Relaxed structures from a DFT study of these cases:
- the reaction O-H* + Hf(NMe2)4 → O-Hf(NMe2)3* + HNMe2 (Hf(NMe2)4 = tetrakis(dimethylamido)hafnium) at a full inhibitor layer of acetylacetone (enol) (bound by Hacac + OH* → C5H7O2* + H2O; 3.1 per nm²), less one molecule per cell, on amorphous Ta2O5 with 4.7 OH per nm²
- the reaction [C5H7O2]* + Hf(NMe2)4 → NMe2* + [C5H7O2]Hf(NMe2)3* (Hf(NMe2)4 = tetrakis(dimethylamido)hafnium) at a full inhibitor layer of acetylacetone (enol) (bound by Hacac + OH* → C5H7O2* + H2O; 3.1 per nm²), less one molecule per cell, on amorphous Ta2O5 with 4.7 OH per nm²
- tetrakis(dimethylamido)hafnium adsorbed on a full inhibitor layer of acetylacetone (enol) (bound by Hacac + OH* → C5H7O2* + H2O; 3.1 per nm²), less one molecule per cell, on amorphous Ta2O5 with 4.7 OH per nm²
- the reaction [C5H7O2]* + Hf(NMe2)4 → NMe2* + [C5H7O2]Hf(NMe2)3* (Hf(NMe2)4 = tetrakis(dimethylamido)hafnium) at a full inhibitor layer of acetylacetone (enol) (bound by Hacac + OH* → C5H7O2* + H2O; 3.1 per nm²) on amorphous Ta2O5 with 4.7 OH per nm²
- the reaction O-H* + Hf(NMe2)4 → O-Hf(NMe2)3* + HNMe2 (Hf(NMe2)4 = tetrakis(dimethylamido)hafnium) at a full inhibitor layer of acetylacetone (enol) (bound by Hacac + OH* → C5H7O2* + H2O; 3.1 per nm²) on amorphous Ta2O5 with 4.7 OH per nm²
- tetrakis(dimethylamido)hafnium adsorbed on a full inhibitor layer of acetylacetone (enol) (bound by Hacac + OH* → C5H7O2* + H2O; 3.1 per nm²) on amorphous Ta2O5 with 4.7 OH per nm²

They can include metastable forms and reference structures, such as a clean host or a free molecule. Learned potentials proposed many of the starting structures, and made any amorphous part.

A slab (C23H54HfN4O69Ta24), relaxed in r2SCAN+rVV10 with the first 49 atoms held:
175
Lattice="11.1278 0 0 -0.443 11.4116 0 0 0 32.5" pbc="T T F"
H 3.724 9.519 6
H 2.882 7.387 6.176
O 2.842 9.295 6.318
O 2.924 6.495 6.567
H 0.595 9.244 6.573
H 1.854 0.684 7.546
O 0.745 9.534 7.479
H 6.773 5.905 7.679
O 9.882 7.999 7.74
O 7.698 6.181 7.752
O 4.599 10.291 7.785
O 2.536 0.328 8.125
O 4.84 5.154 8.054
Ta 2.679 9.712 8.248
Ta 3.183 6.081 8.387
O 7.596 0.341 8.471
O 9.711 10.951 8.577
H 5.228 4.593 8.747
O 1.61 5.16 8.701
O 10.525 2.332 8.774
O 10.202 5.142 8.752
Ta 9.133 6.652 8.841
O 3.209 7.957 8.753
Ta 5.841 0.005 9.033
O 1.934 2.64 8.963
Ta 10.502 9.309 9.037
O 4.866 1.625 9.154
Ta 9.224 1.087 9.33
Ta 0.371 3.85 9.551
O 7.918 2.576 9.663
O 1.227 9.525 9.707
Ta 3.028 1.444 9.814
O 8.508 8.423 9.819
O 3.427 10.754 9.916
O -0.254 7.551 10.129
O 3.652 5.793 10.381
O 8.093 5.995 10.474
O 5.946 4.169 10.618
O 5.814 10.594 10.649
Ta 7.89 4.029 10.814
O 9.86 3.814 10.904
O 9.649 0.663 11.041
O 5.704 8.032 10.97
O 10.435 9.963 11.014
O 1.763 1.004 11.234
O 3.557 2.826 11.165
O 1.224 3.877 11.188
Ta 7.494 7.897 11.373
O 2.809 8.551 11.393
Ta 4.34 4.61 11.549
Ta 0.817 8.444 11.55
Ta 4.331 9.593 11.626
Ta 0.25 0.002 12.208
O -0.06 2.018 12.537
O 1.374 6.779 12.533
O 7.705 9.362 12.534
O 7.971 3.492 12.561
Ta 1.957 2.698 12.699
O 10.321 8.03 12.749
O 1.012 9.977 12.696
O 3.751 11.102 12.671
O 5.373 5.494 12.903
Ta 9.988 3.535 12.985
O 2.925 4.584 12.959
O 9.946 5.381 12.977
O 7.715 6.786 13.014
O 4.779 8.827 13.342
O 3.64 2.269 13.585
O 1.639 0.875 13.687
O 9.821 11.06 13.744
O 0.752 3.902 13.799
Ta 1.743 5.768 14.034
O 7.354 0.142 14.114
Ta 9.657 6.948 14.085
Ta 8.289 10.176 14.225
Ta 3.461 0.488 14.288
Ta 6.531 5.844 14.348
O 9.245 3.034 14.687
O 2.951 7.045 14.774
O 8.743 8.433 14.948
O 0.155 6.463 14.972
O 3.009 10.021 14.992
Ta 4.126 8.524 15.095
O 6.433 4.144 15.178
O 8.369 5.681 15.193
O 5.081 0.787 15.421
O 5.638 7.083 15.361
O 2.471 4.395 15.639
Ta 6.817 0.346 15.941
O 5.676 9.723 15.879
O 2.565 1.317 16.003
Ta 8.17 3.78 16.057
O 8.046 10.663 16.1
H 6.325 9.165 16.327
H 0.494 3.646 16.494
H 1.17 7.858 16.573
H 1.25 9.594 16.704
O 7.638 1.955 16.765
H 10.468 2.358 16.781
C 2.928 4.278 16.814
C 2.98 1.733 17.137
H 4.031 6.059 17.142
O 3.685 8.473 17.106
C 10.814 3.323 17.154
N 9.729 4.294 17.16
H 9.53 6.373 17.26
H 7.561 7.197 17.278
C 1.32 8.671 17.288
H 10.406 10.749 17.273
C 3.172 3.066 17.497
H 0.03 5.768 17.549
H 2.32 6.191 17.468
O 7.177 4.734 17.622
C 3.18 5.534 17.582
C 10.097 5.568 17.728
H 8.376 10.777 17.759
H 3.501 11.363 17.77
C 2.679 8.609 17.905
H 5.951 7.514 17.982
H 0.529 8.652 18.036
O 6.087 11.398 18.01
H 10.888 0.905 18.096
C 6.923 7.04 18.145
C 3.224 0.671 18.164
H 0.074 3.176 18.169
C 10.231 11.26 18.221
H 2.295 0.121 18.335
C 6.722 5.59 18.42
H 5.699 10.568 18.358
H 3.533 3.202 18.508
H 3.375 5.36 18.637
N 8.825 11.051 18.648
H 9.921 5.61 18.809
H 7.336 7.523 19.03
H 9.185 8.993 19.041
H -0.213 10.855 18.966
H 3.583 1.072 19.108
Hf 7.714 1.375 19.176
O 6.345 2.891 19.333
C 2.842 8.654 19.274
O 5.169 9.096 19.444
C 8.72 9.864 19.518
C 6.013 5.201 19.581
H 7.671 9.65 19.724
H 8.431 4.157 19.911
H 1.951 8.562 19.884
C 4.101 8.706 19.947
N 9.365 2.256 20.04
C 5.833 3.889 19.968
H 0.356 2.181 20.169
H 5.588 5.987 20.191
H 5.106 0.278 20.27
H 10.145 4.197 20.308
H 10.653 0.664 20.55
C 9.211 3.64 20.467
H 9.227 10.053 20.466
C 10.582 1.746 20.631
N 7.089 0.547 20.929
H 4.245 2.864 20.949
C 5.708 0.191 21.174
C 5.042 3.568 21.198
C 4.092 8.249 21.395
H 8.977 3.708 21.542
H 3.657 7.25 21.476
H 5.186 10.57 21.525
H 10.629 1.997 21.702
H 4.614 4.459 21.652
H 5.103 8.25 21.798
H 5.262 0.833 21.95
H 5.694 3.065 21.917
H 8.899 0.594 22.001
H 3.467 8.914 21.999
C 7.856 0.321 22.134
H 7.37 10.674 22.437
H 7.458 0.906 22.98
